Relaxed structures: Fm-3m PbSe(100) on Fd-3m Ge(100)

4 cells of PbSe(100) on 5 of Ge(100), with [01-1] along [01-3]; the film is strained by +2.9% and +2.9% in the plane and −0.7% along its normal. The learned potential PET-MAD placed the film on the substrate, for up to three pairs of terminations. DFT then relaxed up to 6 Å on each side of the interface, with the rest of the substrate held and the rest of the film rigid, and the same atoms of each slab alone.

The interface (80 Ge, 10 H, 32 Pb and 32 Se atoms), relaxed in r2SCAN+rVV10:
154
Lattice="4.0008 8.0016 0 -8.0016 4.0008 0 0 0 60.48" pbc="T T F"
H -2.807 2.016 7.117
H -1.188 2.007 7.122
H -6.807 6.016 7.117
H -5.189 6.008 7.122
H -2.807 6.016 7.117
H -1.188 6.008 7.122
H 1.194 6.016 7.117
H 2.812 6.008 7.122
H -2.807 10.017 7.117
H -1.188 10.009 7.122
Ge -3.996 2.009 8.062
Ge 0.005 2.009 8.062
Ge -3.996 6.01 8.062
Ge 0.005 6.01 8.062
Ge -3.996 10.011 8.062
Ge 0.003 0.008 9.439
Ge -3.997 4.009 9.439
Ge 0.003 4.009 9.439
Ge -3.997 8.01 9.439
Ge 0.003 8.01 9.439
Ge -5.998 4.005 10.848
Ge -1.997 4.005 10.848
Ge 2.004 4.005 10.848
Ge -1.997 8.006 10.848
Ge 2.004 8.006 10.848
Ge -1.999 2.005 12.269
Ge -6 6.005 12.269
Ge -1.999 6.005 12.269
Ge 2.001 6.005 12.269
Ge -2 10.006 12.269
Ge -4.001 2 13.686
Ge 0 2 13.686
Ge -4.001 6.001 13.686
Ge 0 6.001 13.686
Ge -4.001 10.002 13.686
Ge 0 0 15.1
Ge -4.001 4.001 15.1
Ge 0 4.001 15.1
Ge -4.001 8.002 15.1
Ge 0 8.002 15.1
Ge -6.001 4.001 16.515
Ge -2 4.001 16.515
Ge 2 4.001 16.515
Ge -2 8.002 16.515
Ge 2 8.002 16.515
Ge -2 2 17.929
Ge -6.001 6.001 17.929
Ge -2 6.001 17.929
Ge 2 6.001 17.929
Ge -2 10.002 17.929
Ge -4.001 2 19.344
Ge 0 2 19.344
Ge -4.001 6.001 19.344
Ge 0 6.001 19.344
Ge -4.001 10.002 19.344
Ge 0 0 20.758
Ge -4.001 4.001 20.758
Ge 0 4.001 20.758
Ge -4.001 8.002 20.758
Ge 0 8.002 20.758
Ge -6.001 4.001 22.173
Ge -2 4.001 22.173
Ge 2 4.001 22.173
Ge -2 8.002 22.173
Ge 2 8.002 22.173
Ge -2 2 23.587
Ge -6.001 6.001 23.587
Ge -2 6.001 23.587
Ge 2 6.001 23.587
Ge -2 10.002 23.587
Ge -0.001 1.923 24.992
Ge -4.002 2.071 24.992
Ge -4.008 6.01 25.044
Ge 0.005 6.068 24.989
Ge -4.008 9.921 25.009
Ge 0.018 3.989 26.276
Ge 0.025 8.103 26.396
Ge -4.01 11.898 26.419
Ge -4.015 4.022 26.493
Ge -4.003 7.975 26.533
Ge -1.915 3.951 27.761
Ge -6.051 3.962 27.904
Ge 1.893 3.996 27.858
Ge -1.921 8.046 27.887
Ge 1.982 8.002 27.864
Ge -1.283 5.966 29.024
Ge -1.293 1.998 29.115
Ge -6.733 5.982 29.127
Ge 1.368 6.003 29.237
Ge -2.353 9.969 29.384
Se -2.522 5.986 31.142
Pb -4.554 9.415 31.254
Se -0.971 10.072 31.44
Pb -2.018 3.038 31.725
Pb -6.065 5.304 31.845
Pb -0.01 7.235 31.943
Se 0.766 3.966 32.026
Se 3.286 8.146 31.964
Pb 0.746 4.075 34.904
Se -0.215 7.051 34.874
Pb 3.009 7.975 34.914
Se -4.103 9.146 34.941
Se -2.158 3.179 34.967
Se -6.158 5.035 35.034
Pb -3.086 6 35.027
Pb -1.315 10.113 34.965
Pb -2.154 3.086 37.958
Se 0.847 4.086 37.958
Pb -6.155 5.086 37.958
Se -3.154 6.086 37.958
Pb -0.153 7.087 37.958
Se 2.847 8.087 37.958
Pb -4.154 9.087 37.958
Se -1.154 10.087 37.958
Se -2.154 3.086 41.01
Pb 0.847 4.086 41.01
Se -6.155 5.086 41.01
Pb -3.154 6.086 41.01
Se -0.153 7.087 41.01
Pb 2.847 8.087 41.01
Se -4.154 9.087 41.01
Pb -1.154 10.087 41.01
Pb -2.154 3.086 44.061
Se 0.847 4.086 44.061
Pb -6.155 5.086 44.061
Se -3.154 6.086 44.061
Pb -0.153 7.087 44.061
Se 2.847 8.087 44.061
Pb -4.154 9.087 44.061
Se -1.154 10.087 44.061
Se -2.154 3.086 47.112
Pb 0.847 4.086 47.112
Se -6.155 5.086 47.112
Pb -3.154 6.086 47.112
Se -0.153 7.087 47.112
Pb 2.847 8.087 47.112
Se -4.154 9.087 47.112
Pb -1.154 10.087 47.112
Pb -2.146 3.074 50.324
Se 0.88 4.012 50.312
Pb -6.147 5.074 50.324
Se -3.121 6.012 50.312
Pb -0.146 7.075 50.324
Se 2.88 8.013 50.312
Pb -4.146 9.075 50.324
Se -1.121 10.013 50.312
Se -2.113 2.947 53.197
Pb 0.77 4.198 53.166
Se -6.114 4.947 53.197
Pb -3.231 6.198 53.166
Se -0.113 6.947 53.197
Pb 2.77 8.199 53.166
Se -4.114 8.948 53.197
Pb -1.23 10.199 53.166

The strained slab of Fm-3m PbSe(100) alone (32 Pb and 32 Se atoms), relaxed in r2SCAN+rVV10:
64
Lattice="4.0008 8.0016 0 -8.0016 4.0008 0 0 0 34.56" pbc="T T F"
Pb -2.1 3.218 6.642
Se 0.729 3.912 6.621
Pb -6.34 5.141 6.641
Se -3.011 5.996 6.622
Pb -0.341 7.14 6.643
Se 2.991 7.997 6.626
Pb -4.101 9.218 6.642
Se -1.27 9.912 6.622
Se -2.192 2.989 9.506
Pb 0.827 4.067 9.501
Se -6.117 5.017 9.506
Pb -3.189 6.066 9.503
Se -0.118 7.016 9.507
Pb 2.813 8.068 9.503
Se -4.187 8.989 9.505
Pb -1.173 10.07 9.5
Pb -2.178 3.075 12.7
Se 0.823 4.076 12.7
Pb -6.179 5.076 12.7
Se -3.178 6.076 12.7
Pb -0.177 7.076 12.7
Se 2.823 8.076 12.7
Pb -4.178 9.077 12.7
Se -1.178 10.077 12.7
Se -2.178 3.075 15.751
Pb 0.823 4.076 15.751
Se -6.179 5.076 15.751
Pb -3.178 6.076 15.751
Se -0.177 7.076 15.751
Pb 2.823 8.076 15.751
Se -4.178 9.077 15.751
Pb -1.178 10.077 15.751
Pb -2.178 3.075 18.803
Se 0.823 4.076 18.803
Pb -6.179 5.076 18.803
Se -3.178 6.076 18.803
Pb -0.177 7.076 18.803
Se 2.823 8.076 18.803
Pb -4.178 9.077 18.803
Se -1.178 10.077 18.803
Se -2.178 3.075 21.854
Pb 0.823 4.076 21.854
Se -6.179 5.076 21.854
Pb -3.178 6.076 21.854
Se -0.177 7.076 21.854
Pb 2.823 8.076 21.854
Se -4.178 9.077 21.854
Pb -1.178 10.077 21.854
Pb -2.17 3.064 25.066
Se 0.856 4.002 25.054
Pb -6.171 5.064 25.066
Se -3.145 6.002 25.054
Pb -0.17 7.064 25.066
Se 2.856 8.002 25.054
Pb -4.17 9.065 25.066
Se -1.145 10.003 25.054
Se -2.137 2.936 27.939
Pb 0.746 4.188 27.908
Se -6.138 4.937 27.939
Pb -3.255 6.188 27.908
Se -0.137 6.937 27.939
Pb 2.747 8.188 27.908
Se -4.138 8.938 27.939
Pb -1.254 10.189 27.908
